Relaxed structures from a DFT study of an O vacancy near the interface of HfO2/SiO2 on Si(110)

They can include metastable forms and reference structures, such as a clean host or a free molecule. Learned potentials proposed many of the starting structures, and made any amorphous part.

A periodic cell (H8Hf68O259Si244, charge +1, net moment 1 μB), relaxed in HSE06:
579
Lattice="10.8885 11.549 0 -10.8885 11.549 0 -0.6497 0.8591 35.8661" pbc="T T T"
Si 2.409 5.829 0.218
Si 2.396 17.408 0.195
Si -2.866 5.983 0.323
Si 1.196 7.89 0.35
Si -4.169 7.962 0.272
Si 6.7 7.975 0.273
Si -8.36 9.865 0.262
Si 2.554 9.853 0.284
Si -2.983 10.027 0.343
Si -4.119 15.51 0.348
Si -2.869 17.558 0.256
Si 1.171 19.46 0.337
Si 7.896 10.035 0.352
Si 6.759 15.505 0.375
Si -4.383 11.918 0.543
Si 6.494 11.927 0.527
Si -2.782 13.593 0.523
Si 8.102 13.593 0.543
Si -8.302 13.675 0.492
Si 2.588 13.681 0.469
Si 1.112 15.489 0.544
Si 1.107 3.928 0.577
Si -9.669 11.774 0.572
Si 1.236 11.767 0.571
Si 3.934 5.952 2.108
Si 3.925 17.51 2.093
Si -5.583 7.901 2.188
Si 5.303 7.902 2.199
Si -6.998 9.794 2.221
Si -1.552 5.975 2.307
Si -0.164 7.909 2.3
Si -1.554 9.846 2.269
Si 3.889 9.793 2.251
Si -5.527 15.612 2.276
Si 5.342 15.611 2.285
Si -1.555 17.523 2.257
Si -0.178 19.464 2.29
Si -1.572 21.397 2.28
Si -1.464 2.097 2.445
Si -5.707 11.747 2.413
Si 5.175 11.753 2.405
Si -1.448 13.642 2.422
Si -6.949 13.722 2.388
Si 3.924 13.722 2.383
Si -0.196 15.602 2.445
Si -0.141 0.169 2.454
Si -0.203 4.048 2.473
Si -0.12 11.715 2.456
Si 2.588 5.981 4.127
Si 2.584 17.534 4.117
Si -2.89 5.993 4.227
Si -4.276 7.891 4.166
Si 1.188 7.885 4.221
Si 6.615 7.886 4.17
Si -8.326 9.79 4.192
Si -2.895 9.802 4.206
Si 2.563 9.789 4.213
Si 7.984 9.805 4.218
Si -4.247 11.728 4.248
Si 6.632 11.731 4.247
Si -4.226 15.616 4.227
Si 6.651 15.619 4.236
Si -2.882 17.54 4.198
Si 1.183 19.438 4.209
Si 1.205 4.084 4.321
Si -9.646 11.731 4.297
Si 1.245 11.729 4.307
Si -8.349 13.703 4.27
Si -2.906 13.663 4.256
Si 2.534 13.704 4.27
Si 7.97 13.666 4.275
Si 1.202 15.636 4.304
Si -1.536 5.983 6.148
Si 3.911 5.973 6.1
Si -5.619 7.889 6.095
Si 5.276 7.884 6.103
Si -6.961 9.811 6.121
Si -1.534 9.804 6.137
Si 3.933 9.807 6.133
Si -5.615 11.744 6.146
Si 5.27 11.745 6.149
Si -5.607 15.607 6.129
Si 5.275 15.61 6.138
Si -1.532 17.533 6.128
Si 3.906 17.526 6.094
Si -0.156 19.441 6.146
Si -1.535 21.357 6.142
Si -1.528 2.126 6.184
Si -0.173 4.064 6.227
Si -0.155 7.887 6.154
Si -0.176 11.737 6.151
Si 10.714 11.739 6.152
Si -6.958 13.681 6.154
Si -1.526 13.674 6.172
Si 3.927 13.683 6.155
Si -0.173 15.613 6.212
Si -2.912 5.982 8.044
Si -4.29 7.887 8.025
Si 6.606 7.885 8.033
Si -2.924 9.805 8.049
Si -9.669 11.744 8.017
Si 1.223 11.739 8.01
Si -2.904 17.529 8.031
Si 1.203 4.049 8.142
Si 2.574 5.961 8.068
Si 1.223 7.898 8.06
Si -8.314 9.823 8.057
Si 2.576 9.817 8.061
Si 7.967 9.806 8.058
Si -4.264 11.75 8.061
Si 6.626 11.75 8.062
Si -8.323 13.68 8.067
Si -2.898 13.677 8.094
Si 2.565 13.679 8.069
Si 7.991 13.678 8.106
Si -4.256 15.599 8.053
Si 1.201 15.597 8.129
Si 6.628 15.599 8.061
Si 2.567 17.512 8.06
Si 1.222 19.452 8.054
Si -0.202 11.726 9.833
Si -0.203 23.277 9.85
Si -1.486 5.996 9.902
Si -5.659 7.883 9.942
Si -1.481 17.545 9.894
Si -1.495 2.122 10.012
Si 3.91 5.93 10.031
Si -0.149 7.915 9.96
Si 5.243 7.884 9.956
Si -6.988 9.828 10.02
Si -1.546 9.813 9.954
Si 3.905 9.82 10.019
Si 5.256 11.749 9.969
Si -5.633 11.756 9.97
Si -7.005 13.689 10.012
Si -1.491 13.669 9.995
Si 3.887 13.684 10.016
Si -5.586 15.575 9.994
Si 5.294 15.579 9.999
Si 3.901 17.479 10.024
Si -0.144 19.465 9.959
Si -1.542 21.364 9.963
Si -0.175 4.072 10.065
Si -0.17 15.618 10.054
Si -9.776 11.734 11.728
Si 1.125 11.728 11.7
Si -2.815 5.999 11.789
Si -4.208 7.87 11.768
Si 6.696 7.887 11.787
Si -4.236 11.774 11.844
Si 6.652 11.764 11.843
Si -8.536 13.722 11.832
Si 2.367 13.713 11.845
Si -4.033 15.565 11.787
Si 6.835 15.576 11.798
Si -2.818 17.551 11.777
Si 1.233 7.867 11.866
Si -2.89 9.82 11.897
Si 2.517 9.838 11.949
Si 8.03 9.831 11.924
Si 1.238 19.412 11.866
Si 2.533 5.94 11.981
Si -8.382 9.844 11.953
Si -2.777 13.599 11.963
Si 8.077 13.609 11.964
Si 2.54 17.484 11.984
Si 1.014 4.07 12.117
Si 1.029 15.615 12.099
Si -5.522 15.646 13.503
Si 5.365 15.639 13.536
Si -0.14 11.663 13.628
Si -5.761 11.984 13.593
Si 5.143 11.968 13.602
Si -7.069 13.895 13.576
Si 3.831 13.881 13.601
Si -5.525 7.995 13.67
Si 5.384 8.007 13.695
Si -6.811 9.911 13.73
Si 4.08 9.912 13.738
Si -0.152 23.298 13.666
Si -1.621 5.996 13.79
Si 4.07 6.006 13.783
Si -0.101 7.79 13.763
Si -1.443 9.679 13.779
Si -1.621 17.54 13.772
Si 4.06 17.539 13.806
Si -0.094 19.331 13.763
Si -1.397 21.253 13.819
Si -1.71 1.903 14.09
Si -0.473 3.986 14.126
Si -1.64 13.435 14.083
Si -0.444 15.546 14.101
O 1.272 11.654 14.55
O -9.673 12.003 14.619
H -5.055 12.287 14.839
H -2.608 6.209 14.886
H 5.871 12.199 14.852
H -2.592 17.731 14.886
O -4.566 8.326 14.965
O 6.332 8.324 15.005
O -7.599 14.335 15.111
O 3.286 14.316 15.131
O 0.801 7.848 15.169
O -2.181 9.374 15.228
O -5.254 15.505 15.172
O 5.625 15.489 15.206
O 0.802 19.336 15.18
O 3.512 5.478 15.275
O -7.093 9.655 15.348
O -2.655 13.026 15.347
O 3.508 17.008 15.3
O -2.149 20.893 15.252
O 3.813 9.701 15.364
O 8.221 13.015 15.392
O 0.217 4.215 15.637
O 0.26 15.843 15.589
Si -6.775 15.583 15.816
Si 7.285 9.218 15.944
Si -3.646 9.256 15.899
Si 4.103 15.564 15.853
O -4.106 10.81 16.068
Si 1.235 11.5 16.14
O 6.848 10.771 16.154
Si -9.619 11.599 16.166
O 0.454 21.756 16.21
O 0.366 10.168 16.436
Si 0.875 20.23 16.509
Si 0.877 8.634 16.566
Si -3.309 12.146 16.562
Si 7.605 12.135 16.629
O 0.52 12.809 16.696
Si -7.484 9.925 16.87
Si 3.405 9.903 16.889
O 2.641 11.338 16.913
O -8.179 11.39 16.852
O -10.375 12.688 17.028
Si 0.016 16.139 17.14
Si -0.168 4.486 17.169
O 2.37 8.684 17.191
O 2.338 20.282 17.207
O -1.538 5.343 17.334
O -3.683 8.545 17.336
O 7.258 8.471 17.373
O 4.032 15.445 17.447
O -6.821 15.478 17.409
O -4.338 13.015 17.496
O 6.515 12.96 17.529
O -1.34 16.977 17.468
O -2.143 11.618 17.552
O 8.787 11.682 17.646
O -0.19 19.765 17.614
O -0.083 7.989 17.663
O 1.24 17.015 17.761
O -0.479 3.155 18.023
O 1.01 5.249 17.975
O -0.25 14.789 17.99
O 4.5 9.918 18.081
O -6.391 9.961 18.063
Si 0.556 13.419 18.167
Si 0.495 1.944 18.396
O -3.871 5.877 18.625
Si -2.285 5.714 18.692
O -3.678 17.407 18.75
O 2.021 13.687 18.833
Si -2.084 17.301 18.834
O -8.937 13.89 19.001
O -1.923 7.289 19.144
Hf -4.021 7.933 19.14
Si -4.332 13.372 19.084
Si 6.479 13.368 19.103
Si -0.427 7.962 19.218
Hf -3.931 19.497 19.207
Si -0.356 19.684 19.194
O -0.027 12.344 19.264
O 7.261 14.736 19.329
Hf -7.212 15.301 19.318
Si 1.487 17.364 19.345
O -1.79 18.88 19.295
Hf -1.768 11.076 19.378
O -3.488 14.699 19.372
Hf 3.601 15.276 19.358
Hf 9.13 11.201 19.5
Si 1.226 5.517 19.576
Si -6.631 9.574 19.637
O -0.089 1.051 19.652
O -6.058 8.01 19.668
O 4.879 7.974 19.725
Si 4.285 9.541 19.659
O 4.971 13.608 19.75
O 3.06 17.343 19.656
O 2.811 5.555 19.788
O -5.822 13.669 19.754
O 0.797 18.755 19.813
O -0.53 9.406 19.93
O -3.186 9.601 19.91
O 7.756 9.646 19.912
O -3.612 12.15 19.913
O 0.57 6.956 19.98
O 7.266 12.204 19.976
O -0.485 21.089 19.974
O -1.92 4.962 20.079
O -8.126 9.873 20.116
O 0.892 16.111 20.132
O 2.802 9.894 20.162
O -1.77 16.488 20.22
O -5.829 16.416 20.449
O 0.556 4.352 20.471
O 4.974 16.259 20.586
Hf -3.925 4.541 20.742
O -5.649 10.247 20.727
O 5.278 10.24 20.713
Hf 1.645 12.761 20.732
Hf -3.87 16.114 20.702
O -4.204 6.714 20.997
Hf -9.268 13.067 21.071
O 2.897 14.395 21.06
O -7.867 14.547 21.117
O -4.088 18.274 21.078
Hf 4.485 18.214 21.341
O -1.809 11.348 21.412
Hf 4.558 6.687 21.463
O 9.052 11.361 21.547
Hf -3.946 10.822 21.587
Hf 6.93 10.858 21.623
O 0.26 13.845 21.563
Hf -0.373 15.813 21.661
O 0.771 11.137 21.8
O -7.71 12.09 21.813
Hf -0.807 4.691 21.912
O 3.126 7.986 22.019
O -10.151 11.251 21.995
O 3.136 12.062 21.967
Hf -6.291 13.702 21.972
Hf 4.511 13.672 22.005
O 3.097 19.54 21.972
O -1.34 7.508 22.072
Hf -8.385 10.033 22.119
O 6.374 14.585 22.069
O -4.51 14.743 22.122
Hf -0.83 9.503 22.203
Hf 2.527 10.014 22.188
O -1.289 19.127 22.212
Hf -0.845 21.08 22.253
O -2.828 5.059 22.501
O 7.797 9.298 22.649
O -5.223 12.078 22.629
O -1.459 2.926 22.712
O -3.006 9.328 22.665
O 5.633 12.03 22.665
O 3.41 17.16 22.748
O 1.008 2.211 22.824
O 3.453 5.596 22.797
Hf -3.136 7.166 22.783
O 0.609 17.023 22.768
Hf -3.097 18.784 22.828
O -1.665 14.669 22.857
O 0.989 20.377 22.925
O 0.527 5.588 22.959
O 0.981 8.801 22.968
Hf -0.836 12.598 22.952
O 5.642 7.437 23.136
O -5.248 7.467 23.073
Hf -0.763 0.947 23.235
Hf 1.801 6.989 23.444
Hf 1.773 18.52 23.355
O -7.119 10.032 23.75
O -7.115 14.463 23.735
O 3.725 14.522 23.728
Hf 7.544 14.465 23.745
O 3.81 10.001 23.829
O -0.918 10.708 23.786
O -2.718 12.489 23.766
O 8.198 12.544 23.85
Hf -3.415 14.427 23.861
O -1.043 22.118 23.927
O 0.572 13.215 24.209
O 5.965 16.255 24.44
O -4.892 16.181 24.497
Hf 4.023 16.557 24.547
Hf -5.98 8.525 24.596
O -4.626 10.172 24.591
Hf -5.985 11.674 24.555
Hf 5.01 11.663 24.622
Hf -6.866 16.409 24.55
O -2.526 6.623 24.696
Hf 4.893 8.486 24.681
O 6.299 10.111 24.678
Hf -8.997 13.881 24.737
O -2.558 18.081 24.692
O 3.357 7.103 24.843
O 6.014 13.443 24.812
O 3.346 18.684 24.755
O -4.856 13.359 24.895
O 0.147 1.25 25.022
Hf 2.15 13.928 24.964
Hf -2.543 10.674 25.204
O -7.827 12.338 25.242
O 2.11 4.312 25.271
O 0.722 18.29 25.256
O 0.725 6.82 25.351
Hf 8.28 10.488 25.384
O 3.218 12.267 25.39
O 2.165 15.926 25.359
O -2.965 3.512 25.659
O -1.418 9.102 25.706
O -3.006 14.989 25.768
O -1.265 20.602 25.86
Hf -3.734 5.453 25.981
O -5.006 7.111 25.962
O -5.004 18.603 26.048
Hf -1.072 18.751 26.006
Hf -1.094 7.294 26.058
Hf -3.755 16.938 26.081
O -1.518 12.058 26.177
O 8.875 11.979 26.457
O -6.294 9.275 26.583
O -5.777 11.832 26.633
O 3.905 5.428 26.693
O 4.572 9.24 26.673
O 5.366 11.826 26.723
Hf 6.415 13.926 26.746
O 3.903 17.079 26.701
Hf 1.769 5.698 26.812
Hf -4.553 13.868 26.827
O 1.549 13.496 26.933
O -9.311 13.63 26.89
Hf 1.76 17.334 26.869
O -3.455 10.331 26.991
Hf -11.017 12.102 27.031
O 7.418 9.781 27.08
O 4.344 14.148 27.184
O -2.313 6.157 27.308
Hf 0.006 12.014 27.317
O -6.542 14.129 27.275
O -2.274 17.657 27.31
O -9.211 10.849 27.375
Hf -7.696 12.346 27.419
O 6.194 15.867 27.375
Hf -6.354 7.421 27.478
Hf 4.503 7.352 27.526
O 1.803 10.788 27.499
Hf 3.347 12.311 27.517
O -4.682 15.8 27.509
O 0.137 4.712 27.561
O 0.173 16.192 27.589
O 2.514 19.204 27.609
O 2.48 7.541 27.652
O 0 18.864 27.843
O -0.137 7.472 27.94
Hf -5.11 10.332 27.903
Hf 5.839 10.2 27.997
Hf 1.093 20.597 28.256
Hf 1.176 8.987 28.355
Hf 4.42 15.792 28.431
O -0.572 21.966 28.444
O -0.465 1.778 28.461
O 2.422 4.577 28.497
O -4.058 12.94 28.479
Hf -6.534 15.762 28.486
O 2.474 16.143 28.495
O -0.483 10.422 28.571
O 6.759 13.398 28.588
Hf 1.011 3.054 28.705
O -0.383 13.3 28.669
Hf 1.064 14.64 28.749
O -5.373 8.564 28.902
Hf -1.132 5.685 28.969
O 5.42 8.495 29.009
O -6.638 11.435 29.011
Hf -1.098 17.218 28.97
O 4.372 11.454 29.098
O -6.008 17.624 29.096
O 4.92 17.669 29.052
O -8.309 13.377 29.288
O 2.671 13.388 29.286
O 7.937 11.371 29.503
O -2.634 4.634 29.726
O -2.61 16.203 29.746
O -2.787 11.257 29.83
Si -1.508 22.202 29.761
Si -1.319 10.622 29.969
Si -3.585 12.652 30
Si 7.287 12.793 29.969
O 0.174 4.34 30.13
O 1.642 20.502 30.081
O 1.788 8.915 30.151
O 0.206 15.91 30.166
O -6.227 14.827 30.344
O 4.671 14.907 30.334
O -1.961 20.779 30.28
O -1.56 9.151 30.457
O -1.116 18.415 30.536
O -1.13 6.723 30.647
Hf -5.498 7.273 30.635
Hf -6.823 12.676 30.596
O -2.607 13.767 30.592
O 8.369 13.761 30.645
Hf 5.363 7.201 30.719
Hf 4.135 12.739 30.663
O -0.628 23.034 30.821
O -0.367 11.473 30.94
O -4.89 12.436 30.907
O -3.629 7.568 31.041
O 6.056 12.522 30.968
Si -2.707 3.765 31.079
Si -2.731 15.306 31.074
O -3.656 18.969 31.156
Si -2.13 19.475 31.192
Si -2.069 7.868 31.26
O -6.934 8.43 31.263
O 4.026 8.398 31.475
Si 2.369 20.025 31.468
O 0.373 2.293 31.61
Si 2.432 8.476 31.585
Si 0.046 3.887 31.702
O 0.447 13.879 31.673
Si 0.051 15.454 31.736
Si -5.716 15.576 31.748
Si 5.202 15.647 31.731
O -6.102 17.116 31.744
O 4.876 17.202 31.726
O -4.113 15.469 31.877
O 6.796 15.47 31.878
O 1.813 18.569 31.902
O 1.828 7.033 31.984
O -1.496 4.11 32.118
O -7.64 11.767 32.116
Si -11.192 12.427 32.083
O -1.508 15.627 32.109
O 3.329 11.79 32.172
Si -0.169 12.46 32.189
O 1.119 4.629 32.651
O 2.009 9.535 32.711
O 1.096 16.216 32.693
O -1.812 19.935 32.707
O 2.006 21.027 32.665
O -1.898 8.253 32.814
O -6.461 14.62 32.841
O 4.433 14.688 32.819
O -1.58 12.661 32.941
O 9.239 12.661 32.936
O -10.099 11.715 33.01
Si -8.66 11.009 33.118
Si 1.308 6.15 33.221
Si 2.322 11.041 33.195
O 0.917 11.831 33.181
Si 1.291 17.758 33.191
O -0.162 6.568 33.705
O -0.184 18.185 33.657
Si -1.286 7.621 34.141
Si -1.299 19.262 34.065
O 2.287 6.355 34.514
Si -1.929 12.693 34.517
Si 8.969 12.696 34.521
Si -6.535 14.591 34.473
Si 4.365 14.624 34.455
O 2.269 17.982 34.479
O 2.789 10.932 34.75
O -8.212 10.961 34.682
O -2.496 18.495 34.831
O -2.437 6.836 34.948
H -5.714 8.786 34.942
O -2.722 11.325 34.891
O 8.187 11.331 34.925
O -2.746 14.035 34.924
O -8.077 14.609 34.949
O 2.823 14.623 34.933
O -0.604 8.793 35.02
H 5.146 8.809 34.95
O -5.855 13.225 35.025
O 5.05 13.255 34.997
O 8.169 14.038 34.961
O -5.767 15.942 34.955
O 5.126 15.97 34.959
O -0.619 20.39 34.998
O -0.475 1.235 35.198
H -0.478 4.611 35.299
O -0.52 12.785 35.255
H -0.484 16.184 35.271
